Relaxed structures from a DFT study of the perfect 60° dislocation in GaSb (F-43m)

They can include metastable forms and reference structures, such as a clean host or a free molecule. Learned potentials proposed many of the starting structures, and made any amorphous part.

A clean dipole's atoms and cell (144 Ga and 144 Sb atoms), relaxed in r2SCAN:
288
Lattice="20.498 -21.3646 -0.9249 24.5374 21.3646 0.7331 0 0 8.6746" pbc="T T T"
Sb 19.434 -0.468 -0.079
Ga 29.35 0.534 -0.091
Sb 26.933 -0.467 -0.042
Ga 14.396 0.281 -0.02
Sb 22.314 -18.255 0.236
Ga 24.891 -17.342 0.24
Sb 17.433 -4.033 0.238
Sb 24.932 -4.013 0.182
Ga 19.873 -3.108 0.157
Ga 27.433 -3.108 0.197
Ga 17.433 -17.373 0.293
Sb 25.08 -14.672 0.309
Ga 20.095 -13.792 0.32
Sb 20.147 -11.131 0.345
Ga 22.643 -10.232 0.324
Sb 22.592 -7.567 0.29
Ga 17.606 -6.686 0.324
Ga 25.092 -6.68 0.29
Sb 17.604 -14.717 0.368
Ga 27.638 -13.807 0.36
Sb 27.702 -11.114 0.361
Ga 15.232 -10.292 0.407
Ga 30.244 -10.22 0.449
Sb 15.18 -7.675 0.393
Sb 30.255 -7.496 0.385
Sb 32.825 -3.738 0.388
Sb 12.748 -11.13 0.54
Ga 32.788 -6.493 0.47
Ga 12.648 -3.345 0.507
Ga 10.23 -6.857 0.646
Sb 7.735 -7.619 0.743
Sb 10.225 -4.265 0.73
Ga 35.537 -2.962 0.712
Ga 8.887 0.299 0.841
Ga 5.559 -3.084 0.86
Sb 12.179 -0.79 0.864
Sb 43.692 -0.479 0.889
Ga 38.807 0.482 0.922
Sb 6.19 -0.489 1.023
Sb 36.182 -0.327 0.963
Ga 1.21 0.482 1.067
Sb 39.463 3.096 1.077
Sb 9.562 2.94 1.227
Ga 34.801 4.314 1.243
Ga 37.296 7.63 1.211
Sb 34.793 6.896 1.308
Sb 32.401 3.343 1.377
Ga 32.283 11.139 1.411
Ga 12.267 3.748 1.511
Sb 12.259 6.502 1.488
Ga 29.861 7.651 1.501
Sb 14.792 10.223 1.514
Sb 29.809 10.273 1.511
Sb 27.428 6.693 1.627
Ga 14.789 7.498 1.577
Sb 22.392 10.228 1.636
Ga 17.328 11.121 1.601
Ga 24.886 11.131 1.609
Sb 17.387 13.814 1.601
Sb 24.935 13.788 1.631
Ga 19.94 14.673 1.647
Ga 27.427 14.709 1.582
Ga 27.581 4.046 1.704
Sb 19.951 6.673 1.679
Ga 22.449 7.566 1.676
Sb 20.134 17.341 1.707
Sb 27.597 17.36 1.653
Ga 22.696 18.247 1.713
Sb 17.636 3.077 1.768
Sb 25.158 3.091 1.802
Ga 20.123 4.009 1.792
Sb 23.169 -0.47 2.106
Sb 30.687 -0.382 2.131
Ga 18.219 0.456 2.093
Ga 25.621 0.457 2.078
Sb 15.807 -0.507 2.166
Sb 21.144 -4.015 2.345
Ga 23.616 -3.114 2.32
Sb 18.595 -18.294 2.446
Ga 21.122 -17.346 2.416
Ga 21.32 -6.674 2.448
Sb 28.807 -3.961 2.408
Ga 16.195 -3.15 2.414
Ga 32.869 0.986 2.447
Sb 21.316 -14.683 2.482
Ga 16.42 -13.78 2.545
Ga 23.839 -13.784 2.481
Sb 23.902 -11.115 2.495
Ga 18.913 -10.231 2.515
Ga 26.424 -10.23 2.52
Sb 18.847 -7.579 2.493
Sb 26.395 -7.551 2.474
Ga 28.916 -6.646 2.527
Ga 31.343 -3.006 2.49
Sb 31.508 -11.175 2.643
Sb 16.442 -11.143 2.584
Ga 13.973 -6.922 2.605
Sb 13.887 -4.332 2.578
Ga 11.501 -10.301 2.728
Sb 34.059 -7.463 2.673
Sb 11.479 -7.702 2.777
Ga 36.626 -6.622 2.837
Ga 6.548 -6.721 2.934
Sb 36.783 -3.93 2.888
Ga 9.096 -3.346 2.943
Sb 6.61 -4.094 3.018
Ga 39.409 -3.102 2.956
Sb 39.955 -0.468 3.082
Ga 42.537 0.446 3.075
Sb 9.458 -0.728 3.226
Sb 2.402 -0.454 3.202
Ga 4.971 0.475 3.165
Ga 35.185 0.823 3.175
Sb 5.623 3.093 3.321
Ga 38.398 4.105 3.265
Sb 35.911 3.353 3.381
Ga 8.275 3.91 3.375
Sb 38.475 6.728 3.361
Sb 8.396 6.612 3.453
Ga 33.563 7.71 3.499
Ga 31.166 4.205 3.557
Ga 10.968 7.453 3.62
Sb 33.525 10.308 3.559
Sb 31.11 6.817 3.653
Ga 28.585 11.149 3.695
Ga 13.521 11.167 3.658
Sb 28.604 13.784 3.74
Sb 12.259 -0.977 3.767
Sb 13.74 3.006 3.799
Sb 16.132 6.647 3.777
Ga 18.653 7.556 3.832
Ga 26.181 7.583 3.798
Sb 18.611 10.233 3.781
Sb 26.117 10.232 3.773
Ga 21.133 11.114 3.803
Sb 21.19 13.781 3.813
Ga 23.71 14.681 3.809
Ga 26.428 18.278 3.837
Sb 28.825 3.141 3.881
Ga 16.276 3.966 3.893
Sb 23.714 6.669 3.852
Sb 23.905 17.34 3.869
Sb 21.432 3.098 3.989
Ga 23.895 4.013 3.953
Ga 29.345 0.532 4.241
Sb 19.465 -0.47 4.303
Sb 26.927 -0.467 4.289
Ga 14.431 0.454 4.251
Ga 21.906 0.462 4.258
Sb 24.927 -4.011 4.515
Ga 19.888 -3.111 4.507
Ga 27.429 -3.107 4.532
Sb 22.325 -18.259 4.572
Ga 17.431 -17.371 4.623
Ga 24.904 -17.357 4.578
Sb 25.085 -14.683 4.646
Sb 22.591 -7.564 4.622
Ga 25.09 -6.677 4.624
Sb 17.453 -4.046 4.579
Sb 17.604 -14.716 4.694
Ga 20.093 -13.788 4.656
Ga 27.645 -13.822 4.692
Sb 20.145 -11.127 4.679
Sb 27.704 -11.125 4.698
Ga 22.641 -10.228 4.658
Sb 30.255 -7.498 4.722
Ga 17.609 -6.695 4.669
Sb 32.824 -3.738 4.726
Ga 12.606 -3.425 4.689
Ga 15.231 -10.284 4.783
Ga 30.244 -10.222 4.785
Sb 15.176 -7.666 4.803
Ga 32.788 -6.493 4.808
Sb 12.746 -11.124 4.879
Ga 10.241 -6.889 4.972
Ga 35.535 -2.96 5.05
Sb 7.738 -7.625 5.077
Sb 10.202 -4.3 5.083
Ga 5.548 -3.096 5.22
Sb 43.719 -0.482 5.226
Sb 36.177 -0.325 5.301
Ga 38.798 0.483 5.261
Sb 6.008 -0.462 5.372
Ga 1.254 0.474 5.395
Sb 39.461 3.095 5.414
Ga 8.563 0.379 5.453
Sb 9.496 2.957 5.568
Ga 34.802 4.315 5.581
Sb 34.793 6.897 5.646
Ga 37.295 7.634 5.551
Sb 32.402 3.343 5.714
Ga 32.282 11.134 5.749
Sb 12.244 6.492 5.832
Ga 29.861 7.65 5.839
Sb 29.808 10.271 5.849
Ga 12.254 3.729 5.899
Ga 14.783 7.487 5.919
Sb 14.788 10.216 5.851
Ga 17.326 11.119 5.938
Ga 24.885 11.128 5.948
Sb 17.387 13.813 5.938
Ga 27.42 14.707 5.925
Ga 27.581 4.047 6.041
Sb 19.949 6.667 6.018
Sb 27.428 6.694 5.965
Ga 22.446 7.562 6.014
Sb 22.391 10.225 5.974
Sb 24.93 13.785 5.971
Ga 19.941 14.673 5.984
Sb 20.137 17.341 6.043
Sb 27.585 17.36 5.998
Ga 22.703 18.247 6.048
Sb 17.63 3.083 6.111
Sb 25.16 3.092 6.14
Ga 20.125 4.001 6.131
Ga 18.098 0.446 6.401
Ga 25.643 0.461 6.422
Sb 15.656 -0.536 6.474
Sb 23.199 -0.471 6.451
Sb 30.681 -0.383 6.467
Ga 21.122 -17.347 6.748
Sb 21.155 -4.02 6.689
Sb 28.805 -3.962 6.744
Ga 16.185 -3.16 6.725
Ga 23.625 -3.116 6.662
Sb 18.593 -18.287 6.781
Sb 21.315 -14.684 6.816
Ga 23.838 -13.783 6.813
Sb 23.899 -11.113 6.829
Sb 18.858 -7.58 6.834
Sb 26.392 -7.551 6.809
Ga 21.33 -6.678 6.788
Ga 31.341 -3.007 6.826
Ga 32.865 0.985 6.785
Ga 16.428 -13.81 6.881
Sb 16.46 -11.181 6.919
Ga 18.919 -10.233 6.855
Ga 26.423 -10.231 6.852
Ga 28.914 -6.647 6.863
Sb 13.787 -4.127 6.926
Sb 31.507 -11.17 6.981
Sb 34.061 -7.462 7.01
Ga 13.908 -6.756 6.951
Ga 11.507 -10.291 7.07
Sb 11.467 -7.687 7.129
Ga 36.628 -6.621 7.174
Sb 36.784 -3.929 7.224
Ga 6.574 -6.687 7.267
Ga 9.16 -3.201 7.276
Ga 39.411 -3.101 7.291
Sb 9.998 -0.711 7.321
Sb 6.685 -4.056 7.353
Sb 39.957 -0.467 7.413
Ga 42.54 0.451 7.4
Ga 35.18 0.822 7.515
Sb 2.385 -0.45 7.574
Ga 4.948 0.473 7.595
Ga 38.396 4.101 7.602
Sb 5.621 3.092 7.676
Sb 35.909 3.35 7.719
Ga 8.28 3.925 7.743
Sb 38.475 6.723 7.697
Sb 8.393 6.621 7.805
Ga 33.566 7.716 7.837
Ga 31.167 4.207 7.894
Sb 33.53 10.316 7.897
Sb 31.113 6.82 7.99
Ga 10.968 7.462 7.962
Ga 13.523 11.168 7.994
Ga 28.592 11.163 8.032
Sb 13.741 2.894 8.133
Sb 16.124 6.629 8.116
Ga 26.184 7.587 8.135
Sb 18.607 10.227 8.118
Sb 26.124 10.239 8.11
Ga 21.129 11.111 8.14
Sb 28.627 13.801 8.074
Ga 23.705 14.679 8.147
Sb 28.827 3.142 8.218
Ga 16.241 3.939 8.229
Sb 23.716 6.671 8.189
Ga 18.644 7.547 8.168
Sb 21.186 13.779 8.152
Sb 23.898 17.339 8.21
Ga 26.417 18.279 8.182
Sb 21.432 3.099 8.328
Ga 23.895 4.013 8.29
Ga 21.885 0.457 8.567

A clean dipole's atoms and cell (144 Ga and 144 Sb atoms), relaxed in r2SCAN:
288
Lattice="20.5007 -21.3554 -0.9678 24.5001 21.3554 0.5542 0 0 8.6746" pbc="T T T"
Sb 26.906 -0.479 -0.219
Sb 24.922 -4.022 0.031
Ga 19.871 -3.118 0.022
Ga 27.42 -3.116 0.038
Sb 17.444 -4.065 0.107
Sb 22.327 -18.255 0.222
Ga 24.901 -17.347 0.216
Ga 22.646 -10.235 0.245
Sb 22.593 -7.573 0.186
Sb 30.252 -7.505 0.235
Ga 17.617 -6.705 0.246
Ga 25.091 -6.688 0.165
Sb 32.814 -3.744 0.225
Ga 17.439 -17.361 0.286
Sb 25.086 -14.679 0.254
Ga 20.1 -13.794 0.285
Ga 27.647 -13.823 0.27
Sb 20.152 -11.137 0.289
Sb 27.706 -11.129 0.253
Ga 30.246 -10.229 0.302
Ga 32.783 -6.499 0.309
Sb 17.607 -14.704 0.351
Ga 15.232 -10.256 0.419
Sb 15.172 -7.634 0.431
Ga 12.628 -3.252 0.469
Ga 35.525 -2.968 0.544
Sb 12.129 -0.673 0.524
Sb 12.762 -11.132 0.55
Ga 10.263 -6.892 0.666
Sb 43.691 -0.482 0.721
Sb 7.758 -7.621 0.778
Sb 10.268 -4.305 0.787
Sb 36.162 -0.332 0.794
Ga 38.784 0.474 0.753
Ga 5.579 -3.093 0.932
Sb 39.437 3.088 0.903
Ga 37.271 7.62 1.039
Sb 6.128 -0.477 1.148
Ga 8.731 0.355 1.103
Ga 1.253 0.471 1.125
Ga 34.776 4.306 1.077
Sb 34.768 6.888 1.145
Sb 9.539 2.95 1.214
Sb 32.377 3.334 1.214
Ga 29.838 7.638 1.345
Ga 32.261 11.128 1.257
Ga 12.286 3.714 1.371
Sb 12.247 6.475 1.355
Ga 14.776 7.476 1.444
Sb 14.78 10.203 1.387
Sb 29.788 10.261 1.361
Ga 27.407 14.695 1.448
Ga 27.555 4.034 1.543
Sb 19.928 6.649 1.532
Sb 27.405 6.681 1.474
Ga 22.424 7.546 1.527
Sb 22.372 10.21 1.495
Ga 17.315 11.104 1.467
Ga 24.865 11.115 1.466
Sb 17.375 13.798 1.472
Sb 24.916 13.774 1.496
Ga 19.927 14.659 1.514
Sb 27.579 17.349 1.532
Sb 17.601 3.057 1.598
Sb 25.134 3.079 1.639
Ga 20.093 3.981 1.628
Sb 20.122 17.327 1.578
Ga 22.685 18.236 1.584
Sb 15.678 -0.594 1.692
Ga 18.092 0.418 1.843
Sb 23.154 -0.485 1.917
Ga 25.603 0.445 1.904
Sb 30.662 -0.392 1.962
Sb 21.142 -4.026 2.211
Sb 28.797 -3.971 2.25
Ga 23.61 -3.125 2.171
Sb 26.394 -7.561 2.349
Ga 21.327 -6.682 2.347
Ga 16.187 -3.173 2.26
Ga 31.33 -3.013 2.326
Ga 32.845 0.976 2.28
Sb 18.601 -18.281 2.441
Ga 21.129 -17.346 2.4
Sb 21.322 -14.686 2.446
Ga 23.843 -13.786 2.423
Sb 23.904 -11.119 2.415
Ga 26.427 -10.24 2.412
Sb 18.86 -7.594 2.415
Ga 28.913 -6.655 2.379
Ga 16.428 -13.777 2.535
Sb 31.506 -11.182 2.49
Ga 18.923 -10.241 2.463
Sb 34.053 -7.469 2.509
Sb 16.45 -11.142 2.571
Ga 13.938 -6.776 2.62
Sb 13.812 -4.161 2.615
Ga 11.521 -10.305 2.742
Ga 36.619 -6.628 2.667
Sb 36.773 -3.936 2.718
Sb 11.496 -7.706 2.807
Ga 39.398 -3.108 2.784
Sb 39.94 -0.474 2.909
Ga 42.521 0.447 2.9
Ga 6.576 -6.714 2.971
Ga 9.155 -3.348 2.996
Ga 35.161 0.813 3.007
Sb 6.664 -4.085 3.075
Ga 38.371 4.094 3.092
Sb 35.885 3.343 3.215
Sb 38.449 6.715 3.186
Sb 9.748 -0.785 3.288
Sb 2.418 -0.457 3.287
Ga 4.981 0.472 3.317
Sb 5.624 3.088 3.349
Ga 33.54 7.704 3.337
Ga 8.275 3.903 3.378
Ga 31.141 4.197 3.394
Sb 8.397 6.6 3.413
Sb 33.506 10.303 3.403
Sb 31.088 6.808 3.496
Ga 10.974 7.438 3.501
Ga 28.566 11.14 3.547
Ga 13.515 11.152 3.534
Sb 13.722 2.911 3.584
Sb 16.111 6.615 3.638
Ga 26.158 7.57 3.646
Sb 18.594 10.211 3.645
Sb 26.099 10.221 3.628
Sb 28.595 13.777 3.6
Ga 14.284 0.252 3.739
Sb 28.801 3.131 3.719
Ga 16.228 3.926 3.721
Sb 23.692 6.654 3.701
Ga 18.628 7.531 3.686
Ga 21.114 11.097 3.664
Sb 21.173 13.765 3.68
Ga 23.691 14.667 3.674
Sb 23.887 17.328 3.742
Ga 26.408 18.265 3.716
Sb 21.404 3.082 3.823
Ga 23.867 3.996 3.791
Ga 21.855 0.439 4.044
Sb 19.405 -0.487 4.058
Sb 26.906 -0.479 4.118
Ga 29.323 0.523 4.074
Sb 17.444 -4.065 4.444
Sb 24.922 -4.022 4.369
Ga 19.871 -3.118 4.359
Ga 27.42 -3.116 4.376
Sb 22.593 -7.573 4.523
Ga 25.091 -6.688 4.502
Sb 22.327 -18.255 4.56
Ga 17.439 -17.361 4.624
Ga 24.901 -17.347 4.553
Sb 25.086 -14.679 4.591
Ga 20.1 -13.794 4.622
Ga 27.647 -13.823 4.608
Sb 20.152 -11.137 4.626
Sb 27.706 -11.129 4.591
Ga 22.646 -10.235 4.582
Ga 30.246 -10.229 4.639
Sb 30.252 -7.505 4.573
Ga 17.617 -6.705 4.583
Ga 32.783 -6.499 4.647
Sb 32.814 -3.744 4.563
Sb 17.607 -14.704 4.689
Ga 15.232 -10.256 4.756
Sb 15.172 -7.634 4.769
Ga 12.628 -3.252 4.806
Sb 12.762 -11.132 4.888
Ga 35.525 -2.968 4.881
Sb 12.129 -0.673 4.86
Ga 10.263 -6.892 5.003
Sb 7.758 -7.621 5.115
Sb 10.268 -4.305 5.124
Sb 43.691 -0.481 5.059
Sb 36.162 -0.333 5.131
Ga 38.784 0.474 5.09
Sb 39.437 3.087 5.241
Ga 5.579 -3.093 5.269
Ga 8.731 0.355 5.44
Ga 34.776 4.307 5.414
Ga 37.271 7.62 5.377
Sb 6.128 -0.477 5.485
Ga 1.253 0.471 5.462
Sb 34.768 6.888 5.482
Sb 9.539 2.95 5.552
Sb 32.377 3.335 5.55
Ga 32.261 11.128 5.594
Ga 12.286 3.714 5.709
Sb 12.247 6.475 5.692
Ga 29.838 7.639 5.683
Sb 14.78 10.203 5.724
Sb 29.788 10.261 5.699
Sb 27.405 6.681 5.811
Ga 14.776 7.476 5.781
Sb 22.372 10.209 5.833
Ga 17.315 11.104 5.804
Ga 24.865 11.115 5.804
Sb 17.375 13.798 5.809
Sb 24.916 13.774 5.833
Ga 27.407 14.695 5.786
Sb 17.601 3.057 5.935
Ga 27.556 4.034 5.88
Sb 19.928 6.649 5.869
Ga 22.424 7.546 5.864
Ga 19.927 14.659 5.852
Sb 20.122 17.327 5.915
Sb 27.579 17.349 5.869
Ga 22.685 18.236 5.921
Sb 15.678 -0.594 6.029
Sb 25.134 3.079 5.977
Ga 20.093 3.981 5.966
Ga 18.092 0.418 6.181
Ga 25.603 0.445 6.241
Sb 23.154 -0.486 6.254
Sb 30.662 -0.392 6.3
Sb 21.142 -4.026 6.548
Ga 23.61 -3.125 6.508
Sb 28.797 -3.971 6.587
Ga 16.187 -3.173 6.597
Ga 32.845 0.976 6.616
Ga 21.129 -17.346 6.737
Ga 26.427 -10.24 6.749
Sb 26.394 -7.561 6.686
Ga 21.327 -6.682 6.685
Ga 28.913 -6.655 6.717
Ga 31.331 -3.013 6.663
Sb 18.601 -18.281 6.779
Sb 21.322 -14.686 6.783
Ga 23.843 -13.786 6.761
Sb 31.506 -11.182 6.827
Sb 23.904 -11.119 6.752
Ga 18.923 -10.241 6.8
Sb 18.86 -7.594 6.752
Sb 34.053 -7.469 6.847
Ga 16.428 -13.777 6.872
Sb 16.45 -11.143 6.908
Ga 13.938 -6.776 6.957
Ga 36.619 -6.628 7.004
Sb 13.812 -4.161 6.952
Ga 11.521 -10.305 7.08
Sb 11.496 -7.706 7.145
Sb 36.773 -3.936 7.056
Ga 39.398 -3.108 7.121
Sb 39.941 -0.474 7.247
Ga 42.521 0.447 7.237
Ga 6.576 -6.714 7.308
Ga 9.155 -3.348 7.334
Ga 35.161 0.813 7.344
Sb 6.664 -4.085 7.413
Ga 38.371 4.094 7.429
Sb 38.449 6.714 7.523
Sb 9.749 -0.785 7.626
Sb 2.418 -0.457 7.624
Sb 35.884 3.343 7.552
Ga 4.981 0.472 7.654
Sb 5.624 3.088 7.686
Ga 8.275 3.903 7.716
Ga 31.142 4.196 7.732
Ga 33.54 7.704 7.675
Sb 33.506 10.303 7.74
Sb 8.397 6.6 7.751
Sb 31.088 6.808 7.833
Ga 10.974 7.438 7.839
Sb 13.722 2.911 7.922
Ga 28.566 11.14 7.884
Ga 13.515 11.152 7.871
Sb 28.595 13.777 7.937
Sb 16.111 6.615 7.975
Sb 23.692 6.654 8.039
Ga 18.628 7.531 8.024
Ga 26.158 7.57 7.983
Sb 18.594 10.211 7.982
Sb 26.099 10.221 7.965
Ga 21.114 11.097 8.001
Sb 21.173 13.765 8.018
Ga 23.691 14.667 8.011
Ga 14.283 0.252 8.077
Sb 28.802 3.131 8.056
Ga 16.228 3.926 8.058
Ga 23.867 3.996 8.129
Sb 23.887 17.328 8.079
Ga 26.409 18.265 8.053
Sb 21.404 3.082 8.161
Sb 19.405 -0.487 8.395
Ga 21.855 0.439 8.381
Ga 29.323 0.523 8.412
